Relaxed structures from a DFT study of these cases:
- B on Si's site in TiSi2 (Fddd)
- off-center B on Ti's site in TiSi2 (Fddd)
- interstitial B in TiSi2 (Fddd)

They can include metastable forms and reference structures, such as a clean host or a free molecule. Learned potentials proposed many of the starting structures, and made any amorphous part.

A periodic cell (BSi127Ti64), relaxed in r2SCAN:
192
Lattice="9.5576 8.2293 8.5228 -9.5576 -8.2293 8.5228 9.5576 -8.2293 -8.5228" pbc="T T T"
Si 8.399 -8.905 -6.397
Si 4.783 -11.004 -4.262
Si 7.183 -9.564 -4.265
Ti 4.778 -8.227 -4.261
Si 7.171 -6.893 -4.265
Si 9.564 -5.486 -4.288
Ti 7.169 -4.124 -4.271
Si 3.576 -13.074 -2.118
Ti 3.583 -10.293 -2.129
Si 5.977 -8.953 -2.136
Si 3.582 -7.511 -2.132
Si 8.372 -7.517 -2.149
Ti 5.976 -6.178 -2.134
Ti 10.746 -6.164 -2.116
Si 3.583 -4.837 -2.131
Si 8.368 -4.843 -2.139
Si 13.145 -4.826 -2.126
Si 5.975 -3.402 -2.138
Si 10.756 -3.389 -2.132
Ti 3.584 -2.065 -2.138
Si 4.821 -1.352 -0.06
Si 2.358 -13.717 0.041
Ti -0.004 -12.347 0.005
Si 2.388 -11.017 -0.001
Si -0.001 -9.567 0.001
Si 4.779 -9.57 0
Ti 2.39 -8.228 0
Ti 7.171 -8.232 -0.007
Si -0.002 -6.891 0
Si 4.781 -6.898 -0.003
Si 9.554 -6.899 0.003
Si 7.171 -5.455 -0.006
Si 2.389 -5.45 0
Si 11.95 -5.448 0.006
Ti 0.002 -4.112 0.001
Ti 4.78 -4.115 -0.003
Ti 9.56 -4.12 -0.004
Si 2.389 -2.768 0.004
Si 7.18 -2.792 -0.009
Si 11.949 -2.777 0.001
Si 0.01 -1.296 0.028
Si 9.559 -1.34 -0.004
Si 14.336 -1.335 0.003
Ti 11.946 0 -0.001
Ti 16.715 0.001 0
Ti 2.363 0.023 0.081
Si 3.742 -0.824 2.028
Ti -1.23 -14.382 2.12
Si 1.188 -13.095 2.129
Si -1.197 -11.619 2.128
Si 3.584 -11.637 2.126
Ti 1.194 -10.3 2.129
Ti 5.972 -10.293 2.133
Si 3.583 -8.961 2.129
Si -1.193 -8.945 2.127
Si 8.361 -8.949 2.132
Si 1.195 -7.511 2.13
Si 5.975 -7.514 2.128
Ti -1.193 -6.166 2.132
Ti 3.585 -6.177 2.126
Ti 8.361 -6.173 2.13
Si 1.193 -4.835 2.13
Si 5.978 -4.847 2.125
Si 10.754 -4.835 2.132
Si -1.192 -3.382 2.129
Si 3.592 -3.405 2.132
Si 8.372 -3.399 2.129
Si 13.144 -3.393 2.134
Ti 5.986 -2.073 2.125
Ti 10.754 -2.057 2.131
Ti 1.208 -2.034 2.142
Ti 15.542 -2.044 2.133
Si 8.369 -0.726 2.127
Si 13.14 -0.721 2.132
Si 5.99 0.717 2.129
Si 10.751 0.72 2.131
Si 15.528 0.725 2.131
Ti 3.589 2.008 2.146
Ti 8.364 2.056 2.133
Ti 13.138 2.057 2.131
B 2.139 0.09 2.821
Ti 0.057 0.015 4.227
Ti 2.391 -12.342 4.253
Si 0.003 -11.023 4.258
Si 4.778 -11.007 4.263
Si -2.382 -9.572 4.25
Si 2.388 -9.566 4.259
Si 7.17 -9.565 4.264
Ti -4.782 -8.226 4.268
Ti 0.001 -8.228 4.259
Ti 4.778 -8.23 4.26
Ti 9.555 -8.228 4.265
Si -2.389 -6.891 4.262
Si 2.388 -6.89 4.258
Si 7.169 -6.894 4.261
Si 4.779 -5.455 4.255
Si 9.553 -5.451 4.259
Si -4.781 -5.446 4.27
Si 0.001 -5.448 4.261
Ti -2.386 -4.113 4.263
Ti 2.391 -4.102 4.255
Ti 7.166 -4.113 4.257
Ti 11.947 -4.117 4.266
Si -0.011 -2.771 4.26
Si 4.788 -2.787 4.269
Si 9.557 -2.776 4.263
Si 2.355 -1.403 4.331
Si 7.165 -1.33 4.258
Si 11.948 -1.338 4.263
Ti 4.761 -0.001 4.254
Ti 9.555 -0.001 4.262
Si 7.165 1.333 4.266
Si 11.944 1.337 4.263
Si 2.381 1.45 4.313
Si 4.78 2.772 4.262
Si 9.557 2.781 4.262
Si 14.332 2.776 4.261
Ti 7.166 4.111 4.264
Ti 11.944 4.119 4.264
Ti -1.19 -10.293 6.383
Ti 3.585 -10.284 6.393
Si 1.195 -8.951 6.389
Si -3.563 -8.944 6.369
Si 5.973 -8.946 6.39
Si -5.988 -7.52 6.423
Si -1.189 -7.507 6.391
Si 3.581 -7.507 6.391
Si 8.375 -7.493 6.406
Ti -3.587 -6.176 6.395
Ti 1.195 -6.17 6.391
Ti 5.968 -6.167 6.385
Ti 10.752 -6.163 6.386
Si -1.196 -4.837 6.394
Si 3.58 -4.835 6.388
Si 8.359 -4.829 6.388
Si -3.585 -3.4 6.393
Si 1.191 -3.39 6.393
Si 5.978 -3.392 6.392
Si 10.748 -3.395 6.395
Ti -1.196 -2.062 6.397
Ti 3.589 -2.052 6.402
Ti 8.36 -2.052 6.391
Si 1.184 -0.7 6.396
Si 5.968 -0.713 6.386
Si 10.753 -0.722 6.393
Si 3.57 0.719 6.389
Si 8.364 0.724 6.394
Ti 5.971 2.06 6.394
Ti 10.751 2.06 6.393
Si 8.364 3.399 6.394
Si 5.977 4.841 6.396
Si 10.753 4.844 6.396
Ti 8.371 6.187 6.406
Ti -2.387 -8.232 8.518
Si -4.77 -6.897 8.534
Si 0.001 -6.893 8.524
Si 4.771 -6.887 8.52
Si 9.55 -6.893 8.512
Si -2.388 -5.455 8.524
Si 7.161 -5.451 8.512
Si 2.387 -5.448 8.522
Ti -4.778 -4.122 8.523
Ti -0.002 -4.112 8.524
Ti 4.774 -4.109 8.518
Si -2.393 -2.782 8.525
Si 2.386 -2.777 8.525
Si 7.165 -2.771 8.521
Si -0.005 -1.338 8.53
Si 4.778 -1.329 8.526
Ti 2.388 0.002 8.528
Ti 7.167 0.004 8.521
Si 4.778 1.34 8.526
Si 7.169 2.786 8.524
Ti 4.781 4.118 8.526
Si 7.171 5.454 8.527
Si 5.957 -4.827 10.647
Si -3.585 -4.838 10.656
Si 1.193 -4.835 10.655
Si -1.195 -3.395 10.657
Si 3.579 -3.391 10.653
Ti 1.193 -2.056 10.658
Ti 5.971 -2.054 10.651
Si 3.583 -0.719 10.658
Si 1.194 0.723 10.658
Si 5.972 0.724 10.655
Ti 3.585 2.059 10.659
Si 5.974 3.398 10.658
Si -0.003 -2.775 12.79
Si 4.776 -2.776 12.778
Si 2.385 -1.332 12.789
Si 2.39 1.337 12.79
Si 1.205 -0.705 14.931
